Relaxed crystal structures

Ni16SnSi7O32 (P-43m), relaxed in r2SCAN+U:
{"group": "P-43m", "cell": {"a": 8.122}, "sites": [["Sn", "1a", 0, 0, 0], ["Si", "3c", 0, 0.5, 0.5], ["Si", "4e", 0.25, 0.25, 0.25], ["Ni", "4e", 0.6244, 0.6244, 0.6244], ["Ni", "12i", 0.1281, 0.1281, 0.6177], ["O", "4e", 0.8611, 0.8611, 0.8611], ["O", "12i", 0.3834, 0.3834, 0.8803], ["O", "4e", 0.3681, 0.3681, 0.3681], ["O", "12i", 0.8694, 0.8694, 0.365]]}

Ni15InAlSi7O32 (Cm), relaxed in r2SCAN+U:
{"group": "Cm", "cell": {"a": 11.513, "b": 11.427, "c": 8.126, "beta": 89.53}, "sites": [["In", "2a", 0.0001, 0, -0.0037], ["Al", "2a", 0.1304, 0, 0.621], ["Si", "2a", 0.4999, 0, 0], ["Si", "4b", 0.2483, 0.2481, 0.4996], ["Si", "2a", 0.2496, 0, 0.2547], ["Si", "2a", 0.7502, 0, 0.2495], ["Si", "4b", 0.0025, 0.2468, 0.7502], ["Ni", "2a", 0.6249, 0, 0.6244], ["Ni", "2a", 0.379, 0, 0.6262], ["Ni", "4b", 0.0004, 0.3756, 0.3748], ["Ni", "2a", 0.8696, 0, 0.6167], ["Ni", "4b", -0.0025, 0.1282, 0.3806], ["Ni", "4b", 0.373, 0.2456, 0.1285], ["Ni", "4b", 0.6263, 0.2451, 0.1286], ["Ni", "4b", 0.245, 0.3734, 0.8726], ["Ni", "4b", 0.7569, 0.3731, 0.8739], ["O", "2a", 0.8567, 0, 0.8541], ["O", "2a", 0.144, 0, 0.8435], ["O", "4b", 0.0002, 0.1425, 0.1437], ["O", "2a", 0.3842, 0, 0.88], ["O", "2a", 0.6154, 0, 0.8787], ["O", "4b", -0.0009, 0.3837, 0.1199], ["O", "4b", 0.6313, 0.2493, 0.3849], ["O", "4b", 0.3674, 0.2465, 0.3864], ["O", "4b", 0.7479, 0.1345, 0.6169], ["O", "4b", 0.246, 0.1253, 0.6137], ["O", "2a", 0.368, 0, 0.3702], ["O", "2a", 0.6319, 0, 0.3691], ["O", "4b", 0.0005, 0.3652, 0.6311], ["O", "2a", 0.868, 0, 0.3658], ["O", "2a", 0.1328, 0, 0.3846], ["O", "4b", 0.009, 0.1232, 0.6348], ["O", "4b", 0.1183, 0.2459, 0.8687], ["O", "4b", 0.8841, 0.2463, 0.8661], ["O", "4b", 0.2461, 0.1162, 0.134], ["O", "4b", 0.7518, 0.1178, 0.1311]]}

TlNi15AlSi7O32 (Cm), relaxed in r2SCAN+U:
{"group": "Cm", "cell": {"a": 11.533, "b": 11.45, "c": 8.144, "beta": 89.52}, "sites": [["Tl", "2a", -0.0013, 0, -0.0023], ["Al", "2a", 0.1311, 0, 0.6198], ["Si", "2a", 0.4999, 0, 0.0001], ["Si", "4b", 0.2483, 0.2481, 0.4996], ["Si", "2a", 0.2493, 0, 0.2546], ["Si", "2a", 0.7506, 0, 0.2491], ["Si", "4b", 0.0025, 0.2464, 0.7509], ["Ni", "2a", 0.6246, 0, 0.6244], ["Ni", "2a", 0.3791, 0, 0.6262], ["Ni", "4b", 0.0005, 0.3758, 0.3752], ["Ni", "2a", 0.869, 0, 0.6145], ["Ni", "4b", -0.0025, 0.1291, 0.3831], ["Ni", "4b", 0.3724, 0.2441, 0.1294], ["Ni", "4b", 0.627, 0.2438, 0.1294], ["Ni", "4b", 0.2436, 0.3727, 0.8718], ["Ni", "4b", 0.7578, 0.3727, 0.8734], ["O", "2a", 0.8517, 0, 0.8489], ["O", "2a", 0.1485, 0, 0.8401], ["O", "4b", 0.0002, 0.1476, 0.1489], ["O", "2a", 0.3847, 0, 0.88], ["O", "2a", 0.6149, 0, 0.8785], ["O", "4b", -0.0008, 0.3842, 0.1203], ["O", "4b", 0.6315, 0.2488, 0.3854], ["O", "4b", 0.3673, 0.2462, 0.387], ["O", "4b", 0.7476, 0.1346, 0.6164], ["O", "4b", 0.2463, 0.1256, 0.6129], ["O", "2a", 0.3678, 0, 0.37], ["O", "2a", 0.6323, 0, 0.3688], ["O", "4b", 0.0004, 0.3647, 0.6318], ["O", "2a", 0.8685, 0, 0.3648], ["O", "2a", 0.1327, 0, 0.3845], ["O", "4b", 0.0091, 0.1229, 0.6357], ["O", "4b", 0.1181, 0.2454, 0.8693], ["O", "4b", 0.8842, 0.2457, 0.8667], ["O", "4b", 0.2456, 0.116, 0.1342], ["O", "4b", 0.7526, 0.1175, 0.1307]]}

In2O3 (Ia-3), relaxed in r2SCAN+U:
{"group": "Ia-3", "cell": {"a": 10.158}, "sites": [["In", "8b", 0.25, 0.25, 0.25], ["In", "24d", 0.4661, 0, 0.25], ["O", "48e", 0.3902, 0.1546, 0.3821]]}

HgNi15TiSi7O32 (Cm), relaxed in r2SCAN+U:
{"group": "Cm", "cell": {"a": 11.546, "b": 11.539, "c": 8.178, "beta": 89.66}, "sites": [["Hg", "2a", -0.014, 0, 0.0136], ["Ti", "2a", 0.1236, 0, 0.6275], ["Si", "2a", 0.4997, 0, 0.0006], ["Si", "4b", 0.2484, 0.25, 0.499], ["Si", "2a", 0.2507, 0, 0.2493], ["Si", "2a", 0.7512, 0, 0.2485], ["Si", "4b", 0.0014, 0.2498, 0.7555], ["Ni", "2a", 0.6237, 0, 0.6249], ["Ni", "2a", 0.3782, 0, 0.6262], ["Ni", "4b", 0.0006, 0.3763, 0.3749], ["Ni", "2a", 0.865, 0, 0.612], ["Ni", "4b", -0.002, 0.13, 0.3817], ["Ni", "4b", 0.3732, 0.2438, 0.1309], ["Ni", "4b", 0.6278, 0.2424, 0.1299], ["Ni", "4b", 0.2437, 0.3738, 0.8719], ["Ni", "4b", 0.7587, 0.3716, 0.8768], ["O", "2a", 0.8491, 0, 0.8421], ["O", "2a", 0.1501, 0, 0.8405], ["O", "4b", 0.0017, 0.1532, 0.1524], ["O", "2a", 0.3837, 0, 0.88], ["O", "2a", 0.6136, 0, 0.8782], ["O", "4b", -0.0006, 0.3854, 0.1203], ["O", "4b", 0.6313, 0.2482, 0.3866], ["O", "4b", 0.3675, 0.246, 0.3887], ["O", "4b", 0.7464, 0.1342, 0.6155], ["O", "4b", 0.2469, 0.1287, 0.614], ["O", "2a", 0.3677, 0, 0.3697], ["O", "2a", 0.6329, 0, 0.3689], ["O", "4b", -0.0007, 0.3658, 0.6336], ["O", "2a", 0.8694, 0, 0.3651], ["O", "2a", 0.1346, 0, 0.3762], ["O", "4b", 0.0061, 0.1273, 0.6379], ["O", "4b", 0.1185, 0.2462, 0.8692], ["O", "4b", 0.8831, 0.2473, 0.8685], ["O", "4b", 0.2476, 0.1164, 0.1319], ["O", "4b", 0.7529, 0.117, 0.1314]]}

TlNi15CrSi7O32 (Cm), relaxed in r2SCAN+U:
{"group": "Cm", "cell": {"a": 11.529, "b": 11.495, "c": 8.165, "beta": 89.77}, "sites": [["Tl", "2a", -0.0042, 0, 0.0029], ["Cr", "2a", 0.1291, 0, 0.6189], ["Si", "2a", 0.5001, 0, 0.0001], ["Si", "4b", 0.2487, 0.2495, 0.4991], ["Si", "2a", 0.2502, 0, 0.25], ["Si", "2a", 0.7507, 0, 0.2492], ["Si", "4b", 0.0016, 0.2487, 0.7523], ["Ni", "2a", 0.6245, 0, 0.6245], ["Ni", "2a", 0.3783, 0, 0.6258], ["Ni", "4b", 0.0003, 0.3761, 0.3751], ["Ni", "2a", 0.869, 0, 0.6145], ["Ni", "4b", -0.0017, 0.1294, 0.3828], ["Ni", "4b", 0.3726, 0.2436, 0.1295], ["Ni", "4b", 0.6274, 0.2433, 0.1292], ["Ni", "4b", 0.2436, 0.3729, 0.8716], ["Ni", "4b", 0.7575, 0.3726, 0.8739], ["O", "2a", 0.8515, 0, 0.8485], ["O", "2a", 0.1472, 0, 0.8484], ["O", "4b", 0.0003, 0.1489, 0.1491], ["O", "2a", 0.3846, 0, 0.8797], ["O", "2a", 0.6149, 0, 0.8788], ["O", "4b", -0.0003, 0.3847, 0.1202], ["O", "4b", 0.6315, 0.2484, 0.3851], ["O", "4b", 0.3674, 0.2465, 0.3868], ["O", "4b", 0.7476, 0.1339, 0.6159], ["O", "4b", 0.2483, 0.1283, 0.6139], ["O", "2a", 0.3675, 0, 0.369], ["O", "2a", 0.6326, 0, 0.3686], ["O", "4b", 0.0001, 0.3661, 0.6323], ["O", "2a", 0.8692, 0, 0.3649], ["O", "2a", 0.1318, 0, 0.3705], ["O", "4b", 0.0054, 0.127, 0.6366], ["O", "4b", 0.118, 0.2466, 0.8696], ["O", "4b", 0.8836, 0.2469, 0.8677], ["O", "4b", 0.2472, 0.1166, 0.1314], ["O", "4b", 0.7529, 0.1171, 0.1309]]}

TlNi15CrSi7O32 (R3m), relaxed in r2SCAN+U:
{"group": "R3m", "cell": {"a": 11.506, "c": 14.16}, "sites": [["Tl", "3a", 0, 0, 0.0011], ["Cr", "3a", 0, 0, 0.6245], ["Si", "9b", 0.1669, -0.1669, 0.3323], ["Si", "3a", 0, 0, 0.249], ["Si", "9b", -0.1662, 0.1662, -0.0816], ["Ni", "9b", -0.0831, 0.0831, 0.4565], ["Ni", "9b", -0.1624, 0.1624, 0.2916], ["Ni", "9b", -0.2481, 0.2481, 0.1219], ["Ni", "18c", 0.3344, 0.4114, -0.2052], ["O", "3a", 0, 0, -0.1479], ["O", "9b", 0.0994, -0.0994, 0.0495], ["O", "9b", -0.1642, 0.1642, 0.5495], ["O", "9b", -0.0858, 0.0858, 0.7006], ["O", "18c", 0.6794, 0.5882, -0.2928], ["O", "3a", 0, 0, 0.3677], ["O", "9b", 0.0858, -0.0858, 0.5471], ["O", "9b", -0.1659, 0.1659, 0.035], ["O", "9b", -0.0782, 0.0782, 0.2092], ["O", "18c", -0.0104, 0.2434, -0.1215]]}

CeNi16Si7O32 (P-43m), relaxed in r2SCAN+U:
{"group": "P-43m", "cell": {"a": 8.158}, "sites": [["Ce", "1a", 0, 0, 0], ["Si", "3c", 0, 0.5, 0.5], ["Si", "4e", 0.2499, 0.2499, 0.2499], ["Ni", "4e", 0.624, 0.624, 0.624], ["Ni", "12i", 0.1304, 0.1304, 0.6142], ["O", "4e", 0.8512, 0.8512, 0.8512], ["O", "12i", 0.3848, 0.3848, 0.8797], ["O", "4e", 0.3677, 0.3677, 0.3677], ["O", "12i", 0.8701, 0.8701, 0.3626]]}

Ni16Si7PoO32 (P-43m), relaxed in r2SCAN+U:
{"group": "P-43m", "cell": {"a": 8.16}, "sites": [["Po", "1a", 0, 0, 0], ["Si", "3c", 0, 0.5, 0.5], ["Si", "4e", 0.2499, 0.2499, 0.2499], ["Ni", "4e", 0.6241, 0.6241, 0.6241], ["Ni", "12i", 0.13, 0.13, 0.6139], ["O", "4e", 0.8516, 0.8516, 0.8516], ["O", "12i", 0.3846, 0.3846, 0.8798], ["O", "4e", 0.3677, 0.3677, 0.3677], ["O", "12i", 0.8699, 0.8699, 0.3631]]}

PoO2 (Fm-3m), relaxed in r2SCAN+U:
{"group": "Fm-3m", "cell": {"a": 5.453}, "sites": [["Po", "4a", 0, 0, 0], ["O", "8c", 0.25, 0.25, 0.25]]}

Ni16Si7PoO32 (P-43m), relaxed in B3LYP:
{"group": "P-43m", "cell": {"a": 8.219}, "sites": [["Po", "1a", 0, 0, 0], ["Si", "3c", 0, 0.5, 0.5], ["Si", "4e", 0.2502, 0.2502, 0.2502], ["Ni", "4e", 0.6239, 0.6239, 0.6239], ["Ni", "12i", 0.1304, 0.1304, 0.6142], ["O", "4e", 0.8518, 0.8518, 0.8518], ["O", "12i", 0.3851, 0.3851, 0.8802], ["O", "4e", 0.3675, 0.3675, 0.3675], ["O", "12i", 0.869, 0.869, 0.3632]]}

TlNi15AlSi7O32 (Cm), relaxed in B3LYP:
{"group": "Cm", "cell": {"a": 11.613, "b": 11.532, "c": 8.205, "beta": 89.54}, "sites": [["Tl", "2a", -0.0012, 0, -0.0023], ["Al", "2a", 0.1315, 0, 0.6195], ["Si", "2a", 0.4999, 0, 0], ["Si", "4b", 0.2483, 0.2482, 0.4995], ["Si", "2a", 0.2496, 0, 0.2549], ["Si", "2a", 0.7506, 0, 0.2493], ["Si", "4b", 0.0026, 0.2466, 0.7506], ["Ni", "2a", 0.6245, 0, 0.6242], ["Ni", "2a", 0.3792, 0, 0.6261], ["Ni", "4b", 0.0005, 0.376, 0.3753], ["Ni", "2a", 0.8689, 0, 0.6148], ["Ni", "4b", -0.0024, 0.1293, 0.3828], ["Ni", "4b", 0.3727, 0.2441, 0.1298], ["Ni", "4b", 0.6268, 0.2438, 0.1298], ["Ni", "4b", 0.2437, 0.373, 0.8713], ["Ni", "4b", 0.7578, 0.373, 0.8727], ["O", "2a", 0.8518, 0, 0.849], ["O", "2a", 0.1484, 0, 0.8393], ["O", "4b", 0.0002, 0.1475, 0.1489], ["O", "2a", 0.3851, 0, 0.8802], ["O", "2a", 0.6144, 0, 0.8788], ["O", "4b", -0.0008, 0.3847, 0.1198], ["O", "4b", 0.6319, 0.2487, 0.3857], ["O", "4b", 0.3669, 0.2462, 0.3876], ["O", "4b", 0.7476, 0.1351, 0.6158], ["O", "4b", 0.2462, 0.1259, 0.6122], ["O", "2a", 0.3676, 0, 0.3699], ["O", "2a", 0.6327, 0, 0.3685], ["O", "4b", 0.0005, 0.3644, 0.632], ["O", "2a", 0.8678, 0, 0.3649], ["O", "2a", 0.1336, 0, 0.3848], ["O", "4b", 0.0093, 0.1235, 0.6356], ["O", "4b", 0.1178, 0.2457, 0.8685], ["O", "4b", 0.8847, 0.246, 0.8656], ["O", "4b", 0.246, 0.1155, 0.1351], ["O", "4b", 0.7523, 0.1171, 0.1315]]}

Ni16USi7O32 (P-43m), relaxed in r2SCAN+U:
{"group": "P-43m", "cell": {"a": 8.163}, "sites": [["U", "1a", 0, 0, 0], ["Si", "3c", 0, 0.5, 0.5], ["Si", "4e", 0.2499, 0.2499, 0.2499], ["Ni", "4e", 0.6239, 0.6239, 0.6239], ["Ni", "12i", 0.1306, 0.1306, 0.6136], ["O", "4e", 0.8507, 0.8507, 0.8507], ["O", "12i", 0.3849, 0.3849, 0.8796], ["O", "4e", 0.3676, 0.3676, 0.3676], ["O", "12i", 0.8701, 0.8701, 0.3624]]}

Ni2SiO4 (Fd-3m), relaxed in B3LYP:
{"group": "Fd-3m", "origin": 2, "cell": {"a": 8.114}, "sites": [["Ni", "16c", 0, 0, 0], ["Si", "8b", 0.375, 0.375, 0.375], ["O", "32e", 0.2568, 0.2568, 0.2568]]}

Ni16Si7PoO32 (Cm), relaxed in r2SCAN+U:
{"group": "Cm", "cell": {"a": 11.556, "b": 11.569, "c": 8.196, "beta": 89.69}, "sites": [["Ni", "2a", -0.005, 0, 0.007], ["Po", "2a", 0.1255, 0, 0.6298], ["Si", "2a", 0.5102, 0, 0.0015], ["Si", "4b", 0.2583, 0.2531, 0.4951], ["Si", "2a", 0.2618, 0, 0.2405], ["Si", "2a", 0.7574, 0, 0.2456], ["Si", "4b", 0.0065, 0.2572, 0.7557], ["Ni", "2a", 0.6319, 0, 0.6238], ["Ni", "2a", 0.3891, 0, 0.6267], ["Ni", "4b", 0.0086, 0.3758, 0.3725], ["Ni", "2a", 0.8692, 0, 0.613], ["Ni", "4b", 0.0042, 0.1283, 0.3675], ["Ni", "4b", 0.3847, 0.2492, 0.1258], ["Ni", "4b", 0.6349, 0.248, 0.1253], ["Ni", "4b", 0.2553, 0.3753, 0.872], ["Ni", "4b", 0.7662, 0.3726, 0.8829], ["O", "2a", 0.8684, 0, 0.8483], ["O", "2a", 0.1485, 0, 0.8782], ["O", "4b", 0.0107, 0.1392, 0.1356], ["O", "2a", 0.3934, 0, 0.8816], ["O", "2a", 0.6243, 0, 0.8788], ["O", "4b", 0.0097, 0.384, 0.1192], ["O", "4b", 0.64, 0.2504, 0.3843], ["O", "4b", 0.3761, 0.2479, 0.3822], ["O", "4b", 0.7536, 0.1323, 0.6132], ["O", "4b", 0.2638, 0.1357, 0.6185], ["O", "2a", 0.3753, 0, 0.3678], ["O", "2a", 0.6399, 0, 0.3665], ["O", "4b", 0.0078, 0.3712, 0.632], ["O", "2a", 0.8754, 0, 0.3635], ["O", "2a", 0.1399, 0, 0.3473], ["O", "4b", -0.0014, 0.1423, 0.6323], ["O", "4b", 0.1257, 0.2494, 0.8649], ["O", "4b", 0.8898, 0.2515, 0.8711], ["O", "4b", 0.2623, 0.1191, 0.1295], ["O", "4b", 0.7594, 0.1172, 0.1297]]}
